Relaxed structures from a DFT study of the gas-phase abstraction GaF3 + H → GaF2 + HF

They can include metastable forms and fragments. Learned potentials proposed many of the starting structures.

The products' complex (3 F, 1 Ga and 1 H atoms, doublet), relaxed in ωB97X-D3(BJ):
5
pbc="F F F"
Ga -0.644 -0.852 0.012
F -1.735 -0.077 -1.131
F -0.152 0.244 1.37
F 1.348 0.137 -0.55
H 1.182 0.547 0.299

The reactants' complex (3 F, 1 Ga and 1 H atoms, doublet), relaxed in ωB97X-D3(BJ):
5
pbc="F F F"
Ga 0.09 -0.328 -0.209
F -1.529 -0.937 -0.075
F 0.556 0.588 -1.606
F 1.294 -0.814 0.941
H -0.411 1.491 0.95
